Relaxed structures: Pa-3 CuS2(110) on F-43m NdPdBi(110)

2 cells of CuS2(110) on 3 of NdPdBi(110), with [1-10] along [1-1-2]; the film is strained by +2.2% and +2.2% in the plane and −1.5% along its normal. The learned potential PET-MAD placed the film on the substrate, for up to three pairs of terminations. DFT then relaxed up to 6 Å on each side of the interface, with the rest of the substrate held and the rest of the film rigid, and the same atoms of each slab alone.

The interface (30 Bi, 24 Cu, 30 Nd, 30 Pd and 48 S atoms), relaxed in r2SCAN+rVV10:
162
Lattice="4.8059 6.7966 0 -9.6118 6.7966 0 0 0 48" pbc="T T F"
Nd -2.402 3.409 6.646
Nd 2.404 3.409 6.646
Bi -7.207 6.816 6.565
Bi -2.401 6.816 6.565
Bi 2.405 6.816 6.565
Nd -2.402 10.206 6.646
Pd -4.801 5.11 6.842
Pd 0.005 5.11 6.842
Pd -4.801 11.906 6.842
Nd -4.806 6.788 9.025
Nd 0 6.788 9.025
Nd -4.806 13.584 9.025
Pd -2.404 1.71 9.057
Bi -0.001 3.364 9.081
Pd -7.21 8.506 9.057
Pd -2.404 8.506 9.057
Bi -4.807 10.161 9.081
Bi -0.001 10.161 9.081
Nd -2.403 3.398 11.507
Nd 2.403 3.398 11.507
Pd -4.806 5.097 11.507
Pd 0 5.097 11.507
Bi -7.209 6.797 11.507
Bi -2.403 6.797 11.507
Bi 2.403 6.797 11.507
Nd -2.403 10.195 11.507
Pd -4.806 11.894 11.507
Nd 0 0 13.91
Pd -2.403 1.699 13.91
Bi -4.806 3.398 13.91
Bi 0 3.398 13.91
Nd -4.806 6.797 13.91
Nd 0 6.797 13.91
Pd -7.209 8.496 13.91
Pd -2.403 8.496 13.91
Bi -4.806 10.195 13.91
Nd -2.403 3.398 16.313
Nd 2.403 3.398 16.313
Pd -4.806 5.097 16.313
Pd 0 5.097 16.313
Bi -7.209 6.797 16.313
Bi -2.403 6.797 16.313
Bi 2.403 6.797 16.313
Nd -2.403 10.195 16.313
Pd -4.806 11.894 16.313
Nd 0 0 18.716
Pd -2.403 1.699 18.716
Bi -4.806 3.398 18.716
Bi 0 3.398 18.716
Nd -4.806 6.797 18.716
Nd 0 6.797 18.716
Pd -7.209 8.496 18.716
Pd -2.403 8.496 18.716
Bi -4.806 10.195 18.716
Nd -2.403 3.398 21.119
Nd 2.403 3.398 21.119
Pd -4.806 5.097 21.119
Pd 0 5.097 21.119
Bi -7.209 6.797 21.119
Bi -2.403 6.797 21.119
Bi 2.403 6.797 21.119
Nd -2.403 10.195 21.119
Pd -4.806 11.894 21.119
Nd 0 0 23.521
Pd -2.403 1.699 23.521
Bi -4.806 3.398 23.521
Bi 0 3.398 23.521
Nd -4.806 6.797 23.521
Nd 0 6.797 23.521
Pd -7.209 8.496 23.521
Pd -2.403 8.496 23.521
Bi -4.806 10.195 23.521
Bi -2.319 6.689 25.733
Pd -4.818 5.126 25.823
Bi -7.277 6.693 25.79
Pd -4.898 11.986 25.76
Pd 0.105 4.984 25.881
Nd -2.381 3.433 26.011
Bi 2.321 6.734 25.966
Nd -7.135 10.107 26.091
Nd -2.456 10.197 26.064
Bi -4.815 8.253 27.375
Bi -0.059 9.28 28.044
Pd -2.284 7.734 28.239
Pd 2.468 8.29 28.206
Bi 0.103 2.753 28.29
Pd -7.415 7.757 28.316
S -2.134 5.304 28.63
S -2.68 11.816 28.727
Nd -5.15 12.888 28.763
S -5.875 10.082 29.077
Nd -4.795 5.551 29.219
Nd 0.216 6.408 29.803
Cu -3.827 10.507 30.223
S -2.36 8.806 30.381
S 2.75 7.804 30.575
Cu -6.807 8.64 30.696
S -0.035 3.678 30.77
S 2.676 5.729 30.792
Cu -2.001 4.889 30.86
Cu -0.328 9.35 30.933
S -5.087 7.113 31.318
S -8.498 7.357 31.574
S -3.759 3.966 31.802
S 0.081 7.439 32.405
Cu -3.381 8.309 32.41
Cu -0.707 1.911 32.477
S -1.765 6.511 32.503
S -4.471 10.485 32.453
S -6.446 9.9 32.593
Cu -5.567 5.335 32.679
Cu 2.026 5.094 32.856
S -7.576 6.513 33.208
S -2.659 3.14 33.361
S -1.426 10.14 33.691
S 3.455 6.681 33.76
S 0.45 2.579 34.476
S 0.514 4.629 34.479
Cu -1.891 5.272 34.543
S -4.269 8.002 34.548
Cu -4.31 12.082 34.531
S -4.283 5.968 34.621
Cu -6.71 8.655 34.562
Cu 0.488 8.726 34.589
S 2.441 7.371 35.362
S -2.365 10.769 35.362
S -1.163 7.37 35.742
S -5.969 10.769 35.742
Cu -0.677 1.939 36.501
S -4.038 3.277 36.548
Cu -5.483 5.337 36.501
Cu 1.715 5.321 36.535
S -8.844 6.675 36.548
Cu -3.091 8.719 36.535
S -2.131 3.99 36.56
S -6.937 7.388 36.56
S -0.203 6.68 37.382
S -5.009 10.078 37.382
S 0.977 3.271 37.697
S -3.829 6.669 37.697
S 3.016 6.017 38.465
S 2.937 8.053 38.453
S -1.79 9.415 38.465
S -1.869 11.452 38.453
Cu -1.982 5.344 38.579
Cu -6.788 8.742 38.579
Cu 0.561 8.711 38.563
Cu -4.245 12.11 38.563
S -0.033 3.963 39.343
S -4.839 7.362 39.343
S -3.558 3.892 39.917
S -8.364 7.291 39.917
Cu 1.626 5.293 40.048
Cu -3.18 8.692 40.048
Cu -0.758 2.034 40.259
Cu -5.564 5.432 40.259
S -1.679 6.788 40.505
S 0.293 7.248 40.489
S -6.484 10.186 40.505
S -4.513 10.646 40.489
S -2.449 3.065 41.407
S -7.255 6.463 41.407

The strained slab of Pa-3 CuS2(110) alone (24 Cu and 48 S atoms), relaxed in r2SCAN+rVV10:
72
Lattice="4.8059 6.7966 0 -9.6118 6.7966 0 0 0 25.6" pbc="T T F"
S 1.164 3.271 6.922
S -3.624 6.656 6.932
S 2.747 8.067 7.837
S -2.058 11.466 7.837
S 2.966 6.048 7.867
S -1.838 9.447 7.866
Cu -2.089 5.399 8.059
Cu -6.92 8.815 8.056
Cu 0.471 8.833 8.26
Cu -4.337 12.231 8.26
S 0.03 4.026 8.428
S -4.764 7.418 8.427
S -3.657 4.062 8.98
S -8.464 7.461 8.978
Cu -0.822 2.027 9.76
Cu 1.669 5.326 9.774
Cu -5.626 5.427 9.759
Cu -3.136 8.723 9.772
S -1.715 6.702 9.889
S 0.224 7.298 9.876
S -6.523 10.1 9.887
S -4.582 10.695 9.874
S -2.685 3.343 10.625
S -7.49 6.741 10.622
S 3.335 6.718 10.961
S -1.472 10.117 10.96
S 0.411 2.63 11.754
S 0.454 4.671 11.769
Cu -1.978 5.356 11.839
S -4.396 6.029 11.755
S -4.353 8.069 11.769
Cu 0.476 8.737 11.827
Cu -6.784 8.753 11.837
Cu -4.33 12.136 11.825
S 2.374 7.387 12.616
S -2.432 10.785 12.616
S -1.23 7.386 12.996
S -6.036 10.785 12.996
Cu -0.745 1.955 13.755
S -4.106 3.293 13.802
S -2.199 4.006 13.814
Cu 1.647 5.337 13.789
Cu -5.551 5.353 13.755
S -8.912 6.691 13.802
S -7.005 7.404 13.814
Cu -3.159 8.735 13.789
S -0.271 6.696 14.636
S -5.077 10.094 14.636
S 0.909 3.287 14.951
S -3.897 6.685 14.951
S 2.949 6.033 15.719
S 2.87 8.069 15.707
S -1.857 9.431 15.719
S -1.936 11.468 15.707
Cu -2.05 5.36 15.833
Cu 0.493 8.727 15.817
Cu -6.856 8.758 15.833
Cu -4.313 12.126 15.817
S -0.1 3.979 16.597
S -4.906 7.378 16.597
S -3.626 3.908 17.171
S -8.431 7.307 17.171
Cu 1.558 5.309 17.302
Cu -3.248 8.708 17.302
Cu -0.826 2.05 17.513
Cu -5.632 5.448 17.513
S 0.226 7.263 17.743
S -4.58 10.662 17.743
S -1.746 6.804 17.758
S -6.552 10.202 17.758
S -2.517 3.081 18.661
S -7.322 6.479 18.661
